Relaxed structures from a DFT study of the midpoint of the slip by 1/6[11-2] on (111) in a random fcc Ag0.25Au0.75 alloy

They can include metastable forms and reference structures, such as a clean host or a free molecule. Learned potentials proposed many of the starting structures, and made any amorphous part.

The alloy (18 Ag and 54 Au atoms), relaxed in r2SCAN with the slip held at 50% of its length:
72
Lattice="8.7368 -5.0442 0 0 10.0884 0 -0.7281 0.4204 14.3457" pbc="T T T"
Au 6.56 -3.785 1.347
Au 5.119 -1.269 1.339
Au 3.64 1.247 1.329
Au 0.723 1.27 1.332
Au 6.552 1.259 1.341
Ag 2.18 3.78 1.334
Au 5.07 3.81 1.327
Ag 0.73 6.31 1.321
Au 3.631 6.327 1.339
Ag 2.171 8.834 1.314
Au 8.02 -1.253 1.355
Au 7.993 3.78 1.352
Ag 5.101 -2.931 3.721
Ag 8.011 -2.94 3.723
Au 3.647 -0.431 3.705
Ag 6.56 -0.416 3.721
Au 2.189 2.085 3.719
Au 5.091 2.097 3.728
Au 8.001 2.086 3.718
Au 0.743 4.616 3.712
Au 3.635 4.624 3.719
Au 6.532 4.628 3.736
Au 2.181 7.147 3.703
Au 0.71 9.661 3.711
Au 7.995 -4.614 6.104
Au 3.65 -2.098 6.082
Au 6.56 -2.086 6.09
Au 2.183 0.415 6.091
Ag 5.103 0.412 6.096
Au 7.998 0.419 6.098
Au 0.732 2.934 6.097
Ag 3.642 2.928 6.096
Ag 6.55 2.934 6.094
Au 2.191 5.451 6.103
Au 5.101 5.462 6.092
Au 0.716 7.981 6.098
Au 6.563 -3.785 8.495
Au 2.196 -1.252 8.46
Au 5.117 -1.267 8.485
Ag 8.003 -1.261 8.468
Ag 0.731 1.263 8.469
Au 3.655 1.257 8.463
Ag 6.552 1.261 8.469
Au 2.175 3.77 8.474
Au 5.107 3.76 8.46
Au 8.006 3.793 8.483
Au 0.712 6.303 8.47
Au 3.648 6.287 8.465
Au 0.73 -0.402 10.845
Au 3.654 -0.412 10.844
Au 2.167 2.121 10.841
Au 8.007 2.095 10.843
Au 0.7 4.619 10.84
Au 2.194 7.141 10.831
Au 5.121 -2.95 10.865
Ag 8.001 -2.948 10.854
Ag 6.545 -0.422 10.852
Au 5.108 2.112 10.853
Au 3.638 4.625 10.858
Ag 6.565 4.619 10.861
Au 3.624 -2.084 13.227
Ag 6.544 -2.102 13.246
Au 5.091 0.436 13.225
Au 8.017 0.389 13.233
Au 2.171 0.45 13.216
Au 0.703 2.945 13.224
Au 6.587 2.933 13.24
Au 3.626 2.979 13.246
Ag 8.021 5.444 13.248
Ag 2.181 5.479 13.241
Au 5.112 5.478 13.218
Au 0.74 7.982 13.221

The alloy (18 Ag and 54 Au atoms), relaxed in r2SCAN with the slip held at 50% of its length:
72
Lattice="8.7368 -5.0442 0 0 10.0884 0 0 -0.8407 14.3459" pbc="T T T"
Au 1.449 0.859 1.226
Au 4.367 0.85 1.236
Au 0.02 3.349 1.249
Au 4.355 5.905 1.232
Au 7.281 -4.191 1.26
Ag 2.897 -1.66 1.257
Au 5.806 -1.694 1.264
Au 7.285 0.794 1.264
Ag 2.93 3.379 1.256
Au 5.823 3.382 1.254
Au 8.729 3.357 1.267
Ag 1.449 5.891 1.26
Au 4.371 -1.69 3.716
Ag 7.288 -1.681 3.694
Ag 0.01 0.842 3.692
Au 2.909 0.822 3.672
Au 5.814 0.826 3.718
Au 8.719 0.835 3.715
Au 1.467 3.376 3.693
Au 4.375 3.358 3.716
Au 7.265 3.378 3.711
Au 2.924 5.883 3.68
Ag 5.823 5.892 3.699
Au 1.438 8.385 3.708
Au 7.286 -3.346 6.066
Au 2.909 -0.839 6.081
Ag 5.833 -0.849 6.09
Au 8.727 -0.844 6.087
Au 1.46 1.675 6.07
Ag 4.365 1.665 6.084
Ag 7.276 1.678 6.084
Au 2.92 4.191 6.091
Au 5.832 4.2 6.085
Au 8.723 4.214 6.089
Au 1.447 6.715 6.097
Au 4.381 6.724 6.084
Au 5.848 -2.528 8.475
Ag 8.731 -2.524 8.451
Ag 1.459 0.003 8.453
Au 4.383 -0.004 8.454
Ag 7.284 0.001 8.458
Au 2.898 2.509 8.461
Au 5.835 2.498 8.45
Au 8.736 2.531 8.475
Au 1.439 5.041 8.467
Au 4.371 5.025 8.461
Au 7.293 5.043 8.478
Au 2.925 7.578 8.45
Ag 8.734 -4.208 10.834
Au 4.381 -1.675 10.839
Ag 7.276 -1.685 10.84
Au 5.838 0.842 10.838
Au 2.895 0.858 10.831
Au 1.424 3.362 10.83
Au 4.365 3.363 10.84
Ag 7.293 3.356 10.844
Au 0 5.884 10.843
Au 2.914 5.889 10.832
Au 5.851 5.873 10.847
Au 1.46 8.426 10.836
Ag 7.276 -3.368 13.218
Au 5.824 -0.85 13.217
Au 2.9 -0.818 13.211
Au 1.448 1.7 13.199
Au 4.372 1.709 13.219
Au 7.295 1.674 13.221
Au 0.004 4.191 13.217
Ag 2.907 4.218 13.219
Au 5.839 4.21 13.201
Au 1.458 6.732 13.238
Au 4.356 6.733 13.206
Ag 0 9.243 13.216

The alloy (18 Ag and 54 Au atoms), relaxed in r2SCAN with the slip held at 50% of its length:
72
Lattice="8.7368 -5.0442 0 0 10.0884 0 0.7281 0.4204 14.3442" pbc="T T T"
Au 8.744 -1.688 1.235
Au 1.452 0.842 1.246
Au 4.358 0.843 1.236
Au 7.285 0.826 1.219
Ag 2.912 3.366 1.235
Au 5.818 3.382 1.211
Au 8.733 3.36 1.241
Ag 1.455 5.884 1.237
Au 4.356 5.906 1.225
Au 7.283 5.901 1.25
Ag 2.908 8.415 1.245
Au 5.823 -1.683 1.253
Ag 8.746 -3.373 3.631
Au 4.389 -0.832 3.631
Ag 7.292 -0.849 3.613
Au 2.93 1.671 3.626
Au 5.838 1.685 3.612
Au 8.715 1.658 3.616
Au 1.455 4.189 3.599
Au 4.361 4.218 3.596
Au 7.254 4.204 3.623
Au 2.907 6.733 3.608
Ag 5.821 6.733 3.627
Au 1.432 9.233 3.634
Au 5.104 -2.101 6.067
Au 7.994 -2.096 6.061
Au 0.728 0.424 6.093
Au 3.649 0.42 6.09
Ag 6.554 0.42 6.064
Au 2.177 2.933 6.064
Ag 5.093 2.935 6.051
Ag 8.021 2.949 6.06
Au 3.647 5.447 6.06
Au 0.711 5.461 6.059
Au 6.564 5.459 6.059
Au 2.179 7.976 6.078
Au 5.114 1.263 8.448
Ag 8.011 1.263 8.436
Ag 0.717 3.782 8.435
Au 3.625 3.769 8.443
Au 6.562 3.762 8.426
Au 2.167 6.296 8.443
Au 5.1 6.285 8.447
Au 8.02 -3.784 8.474
Au 3.657 -1.256 8.453
Au 6.573 -1.263 8.471
Ag 2.189 1.264 8.456
Au 0.731 8.833 8.466
Au 6.578 -2.954 10.84
Au 2.187 -0.401 10.833
Au 5.108 -0.412 10.833
Ag 8.005 -0.422 10.828
Ag 0.724 2.1 10.829
Au 3.623 2.119 10.826
Au 6.567 2.106 10.82
Au 2.154 4.62 10.815
Au 5.093 4.621 10.825
Ag 8.021 4.62 10.832
Au 0.73 7.144 10.823
Au 3.642 7.144 10.821
Au 5.087 -2.097 13.201
Ag 8.004 -2.105 13.209
Ag 0.73 0.421 13.212
Au 3.628 0.44 13.208
Au 6.548 0.413 13.201
Au 8.024 2.942 13.192
Au 2.173 2.954 13.2
Au 5.095 2.965 13.208
Au 0.734 5.453 13.196
Ag 3.637 5.475 13.203
Au 6.566 5.474 13.189
Au 2.191 7.993 13.221

The alloy (18 Ag and 54 Au atoms), relaxed in r2SCAN with the slip held at 50% of its length:
72
Lattice="8.7368 -5.0442 0 0 10.0884 0 -0.7281 0.4204 14.3459" pbc="T T T"
Au 7.28 -4.185 1.23
Ag 2.908 -1.679 1.22
Au 5.823 -1.678 1.244
Au 1.449 0.846 1.217
Au 4.358 0.84 1.231
Au 7.286 0.828 1.223
Au 0.008 3.364 1.226
Ag 2.913 3.366 1.229
Au 5.818 3.376 1.21
Ag 1.456 5.882 1.223
Au 4.357 5.899 1.215
Au -0.002 8.405 1.222
Ag 5.82 -3.349 3.607
Au 4.365 -0.837 3.619
Ag 7.286 -0.841 3.608
Ag 0.002 1.681 3.594
Au 2.912 1.673 3.61
Au 5.825 1.671 3.617
Au 1.468 4.197 3.592
Au 4.374 4.202 3.594
Au 7.265 4.202 3.594
Au -0.01 6.71 3.6
Au 2.916 6.724 3.585
Au 1.442 9.237 3.587
Au 4.371 -2.508 5.985
Au 7.291 -2.533 5.968
Au 2.88 0.017 5.997
Ag 5.829 -0.021 6.003
Au 1.446 2.537 5.982
Ag 4.377 2.505 5.985
Ag 7.285 2.512 5.992
Au 2.937 5.036 5.981
Au 5.84 5.037 5.976
Au -0.01 5.051 5.981
Au 1.454 7.559 5.977
Au -0.017 10.079 5.972
Au 6.555 -3.768 8.448
Ag 7.999 -1.252 8.415
Au 3.672 1.232 8.436
Ag 0.735 1.257 8.421
Ag 6.547 1.272 8.432
Au 2.195 3.762 8.429
Au 5.123 3.772 8.419
Au 0.697 6.308 8.427
Au 3.636 6.286 8.433
Au 2.187 8.817 8.434
Au 5.109 -1.278 8.461
Au 8.011 3.807 8.45
Au 5.121 -2.955 10.837
Ag 8.008 -2.943 10.805
Au 0.731 -0.398 10.822
Au 3.648 -0.417 10.831
Ag 6.549 -0.423 10.815
Au 2.169 2.116 10.804
Au 5.107 2.109 10.814
Au 8.007 2.099 10.818
Au 0.702 4.618 10.795
Au 3.641 4.623 10.815
Ag 6.565 4.624 10.824
Au 2.183 7.144 10.817
Ag 8.009 -4.621 13.194
Ag 6.55 -2.105 13.198
Au 2.175 0.444 13.195
Au 5.096 0.415 13.195
Au 8.014 0.407 13.186
Au 6.566 2.94 13.188
Au 0.717 2.957 13.182
Au 3.635 2.965 13.203
Ag 2.181 5.474 13.192
Au 5.109 5.47 13.185
Au 0.732 7.993 13.208
Au 3.634 7.989 13.195

The alloy (18 Ag and 54 Au atoms), relaxed in r2SCAN with the slip held at 50% of its length:
72
Lattice="8.7368 -5.0442 0 0 10.0884 0 0 -0.8407 14.3476" pbc="T T T"
Au 7.281 -4.186 1.217
Ag 2.904 -1.682 1.211
Au 5.826 -1.681 1.228
Au 1.446 0.842 1.21
Au 4.36 0.84 1.215
Au 7.288 0.831 1.211
Au 0.007 3.361 1.22
Ag 2.913 3.368 1.218
Au 5.823 3.382 1.2
Au 8.731 3.364 1.212
Ag 1.452 5.884 1.211
Au 4.358 5.899 1.203
Ag 5.828 -3.349 3.593
Au 1.436 -0.849 3.585
Au 4.369 -0.842 3.59
Ag 7.29 -0.839 3.593
Ag 0.001 1.686 3.593
Au 2.912 1.667 3.59
Au 5.825 1.674 3.597
Au 8.726 1.666 3.594
Au 1.468 4.196 3.583
Au 4.37 4.202 3.582
Au 7.266 4.205 3.594
Au 2.911 6.72 3.574
Au 4.375 -2.519 5.947
Au 5.831 5.043 5.949
Au 8.721 -5.029 5.972
Au 7.287 -2.507 5.968
Au 2.908 -0.004 5.969
Ag 5.832 -0.007 5.972
Au 8.727 -0.005 5.978
Au 1.463 2.516 5.972
Ag 4.37 2.506 5.964
Ag 7.278 2.51 5.971
Au 2.922 5.029 5.97
Au 1.442 7.563 5.964
Au 2.925 -1.676 8.339
Au 5.83 -1.695 8.349
Au 4.386 0.835 8.348
Au 5.83 3.343 8.327
Au 1.444 5.886 8.344
Au 4.371 5.868 8.339
Au 7.281 -4.213 8.378
Ag 8.735 -1.686 8.353
Ag 1.468 0.848 8.351
Ag 7.281 0.839 8.364
Au 2.91 3.355 8.355
Au 0.005 8.423 8.353
Ag 8.731 -4.199 10.8
Au 4.374 -1.67 10.805
Ag 7.272 -1.677 10.792
Au 5.83 0.841 10.811
Au 2.905 0.858 10.808
Au 1.448 3.343 10.799
Ag 7.286 3.348 10.789
Au 4.37 3.357 10.803
Au 0.019 5.873 10.796
Au 2.912 5.895 10.793
Au 5.829 5.875 10.814
Au 1.455 8.441 10.791
Ag 7.275 -3.362 13.178
Au 5.823 -0.85 13.188
Au 2.899 -0.824 13.19
Au 1.445 1.691 13.189
Au 4.368 1.704 13.206
Au 7.298 1.677 13.168
Au 0.006 4.187 13.177
Ag 2.91 4.22 13.186
Au 5.841 4.211 13.168
Ag 8.734 4.207 13.172
Au 1.457 6.736 13.193
Au 4.359 6.731 13.185

The alloy (18 Ag and 54 Au atoms), relaxed in r2SCAN with the slip held at 50% of its length:
72
Lattice="8.7368 -5.0442 0 0 10.0884 0 0.7281 0.4204 14.3465" pbc="T T T"
Au 5.825 -1.677 1.223
Au 8.747 -1.683 1.21
Au 1.45 0.836 1.193
Au 4.358 0.847 1.204
Au 7.287 0.834 1.214
Ag 2.911 3.365 1.188
Au 5.817 3.384 1.193
Au 8.738 3.362 1.211
Ag 1.452 5.876 1.192
Au 4.355 5.903 1.189
Au 7.286 5.903 1.216
Ag 2.903 8.403 1.193
Ag 8.74 -3.36 3.582
Au 4.367 -0.845 3.582
Ag 7.29 -0.841 3.584
Au 2.913 1.67 3.576
Au 5.822 1.674 3.588
Au 8.729 1.666 3.583
Au 1.472 4.194 3.569
Au 4.367 4.203 3.569
Au 7.263 4.208 3.587
Au 2.91 6.722 3.562
Ag 5.824 6.737 3.586
Au 1.439 9.24 3.579
Au 4.382 7.568 5.946
Au 7.286 -2.506 5.957
Au 2.91 0 5.955
Ag 5.832 -0.008 5.96
Au 8.727 -0.005 5.957
Au 1.458 2.515 5.957
Ag 4.37 2.511 5.954
Ag 7.276 2.514 5.953
Au 2.923 5.03 5.961
Au 5.83 5.04 5.953
Au 8.721 5.055 5.961
Au 1.443 7.557 5.956
Ag 8.734 -1.679 8.342
Ag 1.455 0.842 8.33
Au 4.381 0.839 8.318
Ag 7.286 0.84 8.333
Au 2.899 3.347 8.335
Au 5.838 3.341 8.323
Au 8.732 3.369 8.334
Au 1.44 5.878 8.331
Au 4.376 5.869 8.33
Au 2.923 8.414 8.308
Au 5.846 -1.683 8.355
Au 7.292 5.882 8.359
Ag 8.728 -3.363 10.722
Au 4.369 -0.825 10.71
Ag 7.272 -0.835 10.732
Au 2.881 1.684 10.715
Au 5.833 1.678 10.711
Au 8.743 1.687 10.712
Au 1.438 4.205 10.72
Au 4.374 4.196 10.708
Ag 7.296 4.194 10.734
Au 2.926 6.735 10.698
Au 5.847 6.719 10.731
Au 1.46 9.256 10.703
Au 5.1 -2.085 13.159
Ag 8.005 -2.1 13.176
Ag 0.733 0.406 13.157
Au 3.64 0.431 13.169
Au 6.542 0.431 13.174
Au 2.164 2.939 13.165
Au 8.023 2.943 13.177
Au 5.101 2.977 13.159
Au 0.71 5.449 13.166
Ag 3.64 5.477 13.151
Au 6.574 5.487 13.164
Au 2.185 7.975 13.168

The alloy (18 Ag and 54 Au atoms), relaxed in r2SCAN with the slip held at 50% of its length:
72
Lattice="8.7369 -5.0442 0 0 10.0885 0 -0.7281 0.4204 14.3467" pbc="T T T"
Ag 6.559 -3.769 1.332
Ag 5.09 -1.259 1.317
Au 8.008 -1.277 1.343
Au 0.762 1.243 1.334
Au 3.653 1.256 1.349
Au 6.528 1.261 1.309
Au 2.201 3.784 1.328
Au 5.117 3.806 1.342
Ag 7.996 3.803 1.335
Au 0.687 6.314 1.322
Au 3.633 6.321 1.34
Au 2.178 8.816 1.358
Ag 8.009 -2.94 3.705
Au 6.558 -0.455 3.714
Au 0.715 -0.399 3.722
Ag 3.646 -0.425 3.724
Au 2.189 2.104 3.732
Au 5.116 2.084 3.719
Au 8.005 2.107 3.713
Au 0.724 4.617 3.727
Au 3.645 4.631 3.716
Au 6.551 4.645 3.724
Ag 5.091 7.146 3.713
Au 2.184 7.157 3.717
Au 7.99 -4.606 6.09
Au 3.641 -2.09 6.097
Ag 6.552 -2.105 6.086
Au 2.171 0.438 6.106
Au 5.108 0.399 6.084
Ag 8.023 0.41 6.09
Ag 0.727 2.945 6.1
Au 3.641 2.928 6.099
Au 6.56 2.921 6.112
Au 2.19 5.461 6.087
Au 5.092 5.466 6.102
Au 0.724 7.999 6.094
Au 6.562 -3.782 8.466
Au 5.104 -1.252 8.468
Au 8.031 -1.267 8.475
Au 2.172 -1.238 8.486
Au 6.569 1.246 8.463
Au 0.717 1.277 8.487
Ag 3.633 1.257 8.469
Ag 2.186 3.781 8.47
Au 5.089 3.763 8.475
Ag 8.007 3.777 8.471
Au 0.74 6.293 8.453
Au 3.643 6.306 8.474
Au 5.114 -2.944 10.842
Au 6.555 -0.41 10.841
Au 5.07 2.113 10.845
Au 8.01 2.094 10.842
Au 3.636 4.606 10.845
Au 6.562 4.614 10.846
Au 2.186 7.135 10.841
Ag 8.012 -2.938 10.854
Au 0.726 -0.415 10.862
Au 3.624 -0.409 10.866
Ag 2.174 2.098 10.859
Ag 0.733 4.621 10.853
Au 8.01 -4.606 13.231
Au 6.537 -2.079 13.229
Au 5.072 0.444 13.21
Au 7.997 0.422 13.225
Au 0.73 2.942 13.218
Ag 3.639 2.943 13.245
Ag 6.565 2.944 13.232
Au 2.193 5.446 13.217
Au 5.12 5.445 13.242
Au 0.718 7.994 13.235
Au 3.642 7.958 13.236
Ag 2.187 0.412 13.264

The alloy (18 Ag and 54 Au atoms), relaxed in r2SCAN with the slip held at 50% of its length:
72
Lattice="8.7369 -5.0442 0 0 10.0885 0 0 -0.8407 14.3447" pbc="T T T"
Ag 7.284 -4.19 1.247
Au 1.478 0.831 1.247
Au 4.38 0.831 1.247
Au 7.27 0.847 1.239
Au 1.434 5.879 1.233
Au 2.903 -1.694 1.251
Ag 5.822 -1.682 1.256
Au 8.732 -1.713 1.271
Au 2.919 3.368 1.25
Au 5.831 3.4 1.265
Ag 8.736 3.384 1.264
Au 4.361 5.905 1.256
Ag 4.373 -1.693 3.704
Au 7.294 -1.716 3.706
Ag 0.006 0.837 3.687
Au 2.92 0.832 3.706
Au 5.841 0.806 3.696
Au 8.734 0.879 3.691
Au 1.448 3.361 3.724
Au 4.358 3.357 3.709
Au 7.269 3.393 3.709
Au 2.909 5.9 3.69
Ag 5.816 5.879 3.696
Au 1.464 8.436 3.705
Ag 7.283 -3.366 6.075
Au 5.837 -0.866 6.078
Au 2.9 -0.823 6.1
Ag 1.456 1.685 6.088
Au 4.371 1.661 6.088
Au 7.284 1.664 6.096
Ag 0.014 4.203 6.077
Au 2.916 4.202 6.079
Au 5.819 4.206 6.089
Au 8.72 4.218 6.076
Au 1.452 6.736 6.084
Au 4.368 6.737 6.084
Au 1.467 5.03 8.449
Au 5.835 -2.517 8.46
Au 1.445 0.018 8.47
Ag 4.363 -0.003 8.456
Au 7.296 -0.013 8.453
Au 0.019 2.519 8.464
Ag 2.915 2.522 8.459
Au 5.818 2.503 8.466
Ag 8.732 2.516 8.461
Au 4.373 5.042 8.462
Au 7.289 5.045 8.456
Au 2.901 7.586 8.47
Au 4.355 -1.666 10.843
Au 7.28 -1.667 10.84
Ag 0.008 0.84 10.838
Ag 2.903 0.839 10.84
Au 8.731 0.833 10.833
Au 5.799 0.851 10.839
Au 4.364 3.345 10.839
Ag 1.454 3.358 10.843
Au 7.288 3.357 10.846
Au 2.919 5.87 10.824
Au 5.843 5.887 10.836
Au 1.455 8.406 10.835
Au 7.287 -3.356 13.211
Ag 2.914 -0.85 13.218
Au 5.801 -0.822 13.212
Au 8.717 -0.843 13.221
Au 1.461 1.676 13.206
Ag 4.365 1.687 13.223
Ag 7.277 1.694 13.229
Au 2.911 4.185 13.192
Au 5.84 4.208 13.23
Au 1.444 6.717 13.2
Au 4.372 6.722 13.219
Au 0.021 9.246 13.215

The alloy (18 Ag and 54 Au atoms), relaxed in r2SCAN with the slip held at 50% of its length:
72
Lattice="8.7369 -5.0442 0 0 10.0885 0 0.7281 0.4204 14.3477" pbc="T T T"
Ag 5.826 -1.685 1.248
Au 8.709 -1.697 1.241
Au 1.464 0.832 1.23
Au 4.381 0.835 1.219
Au 7.264 0.857 1.213
Au 2.904 3.362 1.225
Au 5.83 3.384 1.237
Ag 8.743 3.38 1.23
Au 1.433 5.892 1.207
Ag 7.29 5.889 1.248
Au 2.927 8.403 1.244
Au 4.378 5.892 1.26
Ag 8.746 -3.364 3.622
Au 7.289 -0.85 3.612
Ag 4.378 -0.85 3.641
Au 2.933 1.671 3.602
Au 5.837 1.681 3.608
Au 8.731 1.697 3.6
Au 1.434 4.191 3.615
Au 4.357 4.201 3.625
Au 7.286 4.222 3.624
Au 2.894 6.72 3.607
Ag 5.819 6.729 3.649
Au 1.465 9.268 3.611
Ag 2.173 2.942 6.047
Ag 0.747 5.465 6.049
Au 5.109 -2.084 6.098
Ag 8.005 -2.104 6.061
Au 0.71 0.408 6.073
Au 3.607 0.443 6.078
Au 6.536 0.401 6.056
Au 5.091 2.94 6.075
Au 8.003 2.905 6.077
Au 3.668 5.48 6.056
Au 6.572 5.459 6.082
Au 2.2 7.999 6.057
Au 8.021 1.241 8.431
Ag 5.084 1.259 8.444
Au 0.749 3.782 8.441
Ag 3.636 3.783 8.434
Au 2.197 6.294 8.427
Ag 0.721 8.813 8.447
Au 8.023 -3.781 8.456
Au 6.568 -1.251 8.464
Au 3.629 -1.238 8.469
Au 2.173 1.281 8.462
Au 6.545 3.761 8.464
Au 5.107 6.302 8.462
Au 6.569 -2.94 10.836
Au 2.181 -0.42 10.826
Au 5.082 -0.406 10.841
Au 8.013 -0.408 10.83
Ag 0.738 2.106 10.828
Ag 3.631 2.102 10.83
Au 6.528 2.108 10.824
Ag 2.187 4.619 10.828
Au 5.089 4.607 10.826
Au 8.015 4.62 10.835
Au 0.723 7.138 10.814
Au 3.646 7.13 10.819
Au 5.101 -2.111 13.223
Au 8.014 -2.1 13.204
Au 0.745 0.42 13.202
Ag 3.64 0.412 13.211
Au 6.53 0.437 13.196
Au 2.184 2.935 13.199
Ag 5.091 2.952 13.202
Ag 8.006 2.956 13.206
Au 3.641 5.448 13.192
Au 0.71 5.467 13.2
Au 6.569 5.466 13.227
Au 2.178 7.983 13.191

The alloy (18 Ag and 54 Au atoms), relaxed in r2SCAN with the slip held at 50% of its length:
72
Lattice="8.7369 -5.0442 0 0 10.0885 0 -0.7281 0.4204 14.347" pbc="T T T"
Ag 7.29 -4.2 1.225
Au 2.925 -1.681 1.22
Ag 5.827 -1.684 1.228
Au 1.465 0.837 1.222
Au 4.379 0.838 1.205
Au 7.265 0.85 1.219
Au -0.023 3.355 1.248
Au 2.906 3.362 1.223
Au 5.832 3.377 1.223
Au 1.436 5.89 1.213
Au 4.374 5.892 1.235
Ag 0.001 8.418 1.216
Au 7.279 -0.869 3.626
Au 1.45 -0.825 3.576
Ag 4.371 -0.845 3.6
Ag -0.007 1.691 3.604
Au 2.923 1.679 3.598
Au 5.836 1.667 3.594
Au 1.447 4.195 3.627
Au 4.377 4.213 3.599
Au 7.285 4.222 3.594
Au 0.003 6.725 3.594
Au 2.912 6.741 3.59
Ag 5.82 6.723 3.613
Au 4.363 -2.518 5.979
Ag 7.277 -2.525 6.004
Au -0.006 0.014 5.962
Au 2.886 0.009 5.969
Au 5.809 -0.011 5.974
Ag 1.468 2.518 5.987
Au 4.361 2.532 5.982
Au 7.287 2.494 5.975
Ag 0.017 5.028 6.006
Au 5.853 5.039 6.007
Au 2.928 5.056 5.972
Au 1.44 7.574 5.986
Au 5.13 -1.271 8.43
Au 2.191 -1.236 8.435
Au 6.591 1.247 8.42
Au 0.708 1.27 8.424
Ag 3.637 1.254 8.412
Ag 2.174 3.797 8.422
Au 5.076 3.755 8.444
Ag 7.992 3.79 8.417
Au 0.741 6.32 8.441
Au 3.632 6.298 8.438
Au 8.043 -1.272 8.456
Au 6.537 6.295 8.457
Au 5.107 -2.939 10.832
Ag 8.02 -2.947 10.819
Au 3.633 -0.406 10.813
Au 6.554 -0.408 10.818
Ag 2.174 2.099 10.803
Au 5.071 2.106 10.803
Au 8.002 2.103 10.815
Ag 0.731 4.621 10.83
Au 3.631 4.607 10.822
Au 6.557 4.617 10.828
Au 2.191 7.136 10.817
Au 0.729 9.666 10.804
Au 8.029 -4.627 13.191
Au 6.566 -2.097 13.195
Ag 2.185 0.413 13.188
Au 5.074 0.438 13.181
Au 7.989 0.422 13.199
Au 0.731 2.933 13.19
Ag 3.632 2.95 13.187
Ag 6.546 2.952 13.198
Au 2.18 5.447 13.188
Au 5.112 5.467 13.216
Au 0.719 7.983 13.187
Au 3.646 7.982 13.206

The alloy (18 Ag and 54 Au atoms), relaxed in r2SCAN with the slip held at 50% of its length:
72
Lattice="8.7369 -5.0442 0 0 10.0885 0 0 -0.8407 14.3449" pbc="T T T"
Ag 7.291 -4.201 1.214
Au 2.923 -1.68 1.215
Ag 5.825 -1.686 1.213
Au 8.715 -1.692 1.226
Au 1.464 0.833 1.214
Au 4.379 0.838 1.202
Au 7.269 0.853 1.205
Au 2.905 3.361 1.214
Au 5.832 3.379 1.219
Au 1.435 5.891 1.204
Au 4.371 5.893 1.22
Ag 0.004 8.42 1.213
Ag 5.818 -3.363 3.593
Ag 8.734 -3.359 3.588
Au 7.285 -0.873 3.595
Au 1.45 -0.822 3.586
Ag 4.372 -0.842 3.592
Au 2.92 1.679 3.589
Au 5.842 1.666 3.583
Au 1.447 4.198 3.607
Au 4.368 4.211 3.59
Au 7.28 4.222 3.59
Au 0.001 6.729 3.591
Au 2.915 6.739 3.584
Au 5.834 -0.017 5.95
Au 8.719 -5.031 5.959
Au 4.363 -2.506 5.97
Ag 7.277 -2.526 5.962
Au 2.897 0.019 5.97
Ag 1.459 2.528 5.969
Au 4.371 2.512 5.965
Au 7.293 2.501 5.981
Ag 0.014 5.028 5.977
Au 2.919 5.043 5.966
Au 5.822 5.045 5.969
Au 1.449 7.573 5.971
Au 7.277 -4.211 8.34
Au 5.822 -1.666 8.342
Ag 4.366 0.849 8.339
Au 7.293 0.821 8.342
Au 1.447 0.868 8.345
Au 1.47 5.861 8.337
Au 2.895 -1.649 8.365
Au 0.005 3.343 8.358
Au 5.833 3.333 8.354
Ag 2.922 3.367 8.356
Au 4.382 5.884 8.35
Ag 0.003 8.405 8.363
Au 4.355 -1.661 10.803
Au 7.275 -1.657 10.805
Ag 0.001 0.832 10.784
Ag 2.897 0.84 10.788
Au 5.806 0.85 10.802
Ag 1.452 3.349 10.81
Au 4.373 3.343 10.799
Au 7.277 3.368 10.815
Au 0 5.891 10.788
Au 2.927 5.851 10.786
Au 5.841 5.898 10.804
Au 1.46 8.394 10.809
Au 7.292 -3.36 13.179
Ag 2.914 -0.844 13.18
Au 5.802 -0.826 13.181
Au 8.717 -0.832 13.178
Au 1.455 1.671 13.176
Ag 4.36 1.69 13.179
Ag 7.276 1.696 13.19
Au 2.908 4.18 13.171
Au 5.839 4.208 13.209
Au 1.453 6.715 13.177
Au 4.372 6.721 13.186
Au 0.021 9.246 13.177

The alloy (18 Ag and 54 Au atoms), relaxed in r2SCAN with the slip held at 50% of its length:
72
Lattice="8.7369 -5.0442 0 0 10.0885 0 0.7281 0.4204 14.348" pbc="T T T"
Ag 5.822 -1.692 1.201
Au 8.713 -1.689 1.228
Au 1.471 0.833 1.212
Au 4.383 0.839 1.184
Au 7.267 0.859 1.202
Au 2.904 3.361 1.197
Au 5.831 3.381 1.189
Ag 8.737 3.378 1.199
Au 1.438 5.895 1.204
Au 4.37 5.883 1.193
Ag 7.284 5.886 1.192
Au 2.928 8.407 1.209
Ag 8.731 -3.362 3.578
Au 7.281 -0.872 3.585
Ag 4.372 -0.84 3.582
Au 2.923 1.679 3.581
Au 5.841 1.668 3.572
Au 8.738 1.688 3.581
Au 1.447 4.194 3.599
Au 4.371 4.208 3.573
Au 7.279 4.222 3.578
Au 2.92 6.739 3.571
Ag 5.817 6.722 3.578
Au 1.449 9.268 3.574
Au 5.833 -0.018 5.945
Au 2.917 5.041 5.944
Ag 7.281 -2.525 5.952
Au 2.897 0.021 5.966
Ag 8.75 -0.012 5.958
Ag 1.456 2.523 5.965
Au 4.368 2.507 5.954
Au 7.289 2.501 5.973
Au 5.823 5.043 5.957
Au 8.722 5.059 5.954
Au 1.452 7.579 5.951
Au 4.368 7.581 5.952
Au 5.832 -1.675 8.321
Ag 4.364 0.84 8.334
Au 7.296 0.824 8.324
Au 5.814 3.336 8.332
Ag 2.913 3.363 8.334
Ag 8.737 3.359 8.341
Au 1.467 5.872 8.316
Au 4.371 5.885 8.319
Au 7.289 5.884 8.325
Au 2.896 8.431 8.335
Au 8.76 -1.687 8.351
Au 1.449 0.86 8.359
Ag 8.731 -3.373 10.724
Au 4.361 -0.836 10.715
Au 7.277 -0.835 10.716
Ag 2.909 1.689 10.731
Au 5.808 1.683 10.724
Au 8.738 1.67 10.708
Ag 1.455 4.205 10.742
Au 4.366 4.201 10.697
Au 7.278 4.192 10.713
Au 2.915 6.719 10.697
Au 5.839 6.731 10.704
Au 1.461 9.252 10.732
Au 3.602 5.433 13.143
Au 5.099 -2.124 13.169
Au 8.03 -2.084 13.16
Au 0.764 0.429 13.173
Ag 3.661 0.403 13.169
Au 6.544 0.426 13.169
Au 2.17 2.926 13.178
Ag 5.083 2.951 13.158
Ag 8.009 2.963 13.162
Au 0.7 5.491 13.184
Au 6.563 5.467 13.159
Au 2.185 7.984 13.172
